Relaxed structures from a DFT study of these cases:
- bulk polar (Pca21) HfO2; stress-free
- bulk fluorite-type CoSi2; stress-free
- a shorted capacitor of polar (Pca21) HfO2 (111) between Si-ended CoSi2(111) electrodes; 6 cation planes thick, fluorite-type CoSi2 strained to fit the film, abrupt single-domain model

They can include metastable forms, forms that only their symmetry keeps from distorting, and reference structures, such as a clean host or a free molecule. Many lattices were held, and may come from another functional. Learned potentials proposed many of the starting structures, and made any amorphous part.

A periodic stack of film and electrode (12 Co, 24 Hf, 48 O and 24 Si atoms), relaxed in r2SCAN+rVV10 with its third lattice vector free:
108
Lattice="-3.4706 6.1986 0 -7.2375 0 0 -2.8632 2.2658 27.9879" pbc="T T T"
Hf -3.916 0.034 0.06
Hf -8.974 3.291 0.233
O -3.366 1.961 0.556
O -6.971 3.182 0.976
O -8.99 5.349 1.029
O -0.681 0.46 1.646
O -4.618 3.688 2.003
O -6.808 6.193 2.127
O -9.107 3.224 2.349
O -5.479 1.172 2.801
Hf -3.54 2.032 2.815
Hf -7.257 2.132 2.879
Hf -8.628 5.257 3.054
Hf -5.13 5.336 3.099
O -6.907 4.101 3.548
O -1.717 1.216 3.827
O -3.213 5.094 3.908
O -4.079 2.539 4.687
O -8.031 5.843 4.977
O -6.807 2.116 5.07
O -5.319 5.328 5.237
O -8.936 3.298 5.701
Hf -6.987 4.136 5.759
Hf -1.393 1.186 5.931
Hf -3.503 4.221 5.86
Hf -5.139 1.26 6.058
O -10.387 6.21 6.46
O -5.21 3.34 6.786
O -3.19 1.012 6.857
O -7.566 4.657 7.63
O -8.025 1.762 7.882
O -3.04 4.225 8.008
O -5.318 1.237 8.182
O -5.168 5.405 8.637
Hf -10.468 6.251 8.686
Hf -6.972 6.325 8.803
Hf -4.857 3.294 8.877
Hf -8.606 3.371 8.99
O -3.142 2.119 9.392
O -8.69 5.449 9.742
O -6.66 3.121 9.795
O -11.05 6.766 10.56
O -4.269 3.875 10.8
O -6.503 6.311 10.958
O -8.773 3.349 11.121
O -5.17 1.299 11.575
Hf -3.223 2.166 11.616
Hf -6.972 2.228 11.707
Hf -8.327 5.415 11.849
Hf -4.822 5.464 11.941
O -6.603 4.222 12.396
O -8.681 1.368 12.679
O -10.131 5.206 12.722
O -3.814 2.739 13.402
O -6.568 2.215 13.849
O -7.691 6.007 13.811
O -5.052 5.521 14.085
Hf -6.67 4.239 14.548
Hf -8.28 1.283 14.726
O -8.584 3.475 14.669
Hf -3.245 4.298 14.704
Hf -4.953 1.369 14.902
O -10.099 6.305 15.135
O -4.993 3.429 15.411
O -2.939 1.588 15.563
Si -3.074 2.069 17.196
Si -8.411 5.253 17.309
Si -6.729 2.212 17.38
Si -4.763 5.299 17.462
Co -10.19 4.164 17.988
Co -8.387 7.339 17.975
Co -6.603 4.3 18.098
Co -11.98 7.401 18.138
Si -4.8 3.205 18.918
Si -10.176 6.288 18.903
Si -8.38 3.26 19.037
Si -6.574 6.378 18.973
Si -8.431 7.335 20.298
Si -10.217 4.223 20.355
Si -6.579 4.279 20.439
Si -12.006 7.387 20.452
Co -4.742 3.166 21.247
Co -10.192 6.302 21.201
Co -6.645 6.404 21.289
Co -8.395 3.275 21.363
Si -6.586 2.193 22.149
Si -4.802 5.296 22.055
Si -8.418 5.327 22.244
Si -2.925 2.23 22.285
Si -10.264 6.315 23.497
Si -4.728 3.204 23.603
Si -6.687 6.346 23.615
Si -8.399 3.266 23.73
Co -4.854 5.321 24.289
Co -6.525 2.159 24.436
Co -2.927 2.145 24.659
Co -8.534 5.422 24.682
Si -6.603 4.267 25.177
Si -11.75 7.278 25.307
Si -10.425 4.254 25.433
Si -8.257 7.485 25.615
O -11.091 6.974 26.838
O -11.006 4.06 27.047
O -8.451 7.625 27.427
O -6.306 6.472 27.539
O -8.42 3.461 27.571
Hf -10.075 2.276 27.79
Hf -8.013 5.423 27.977
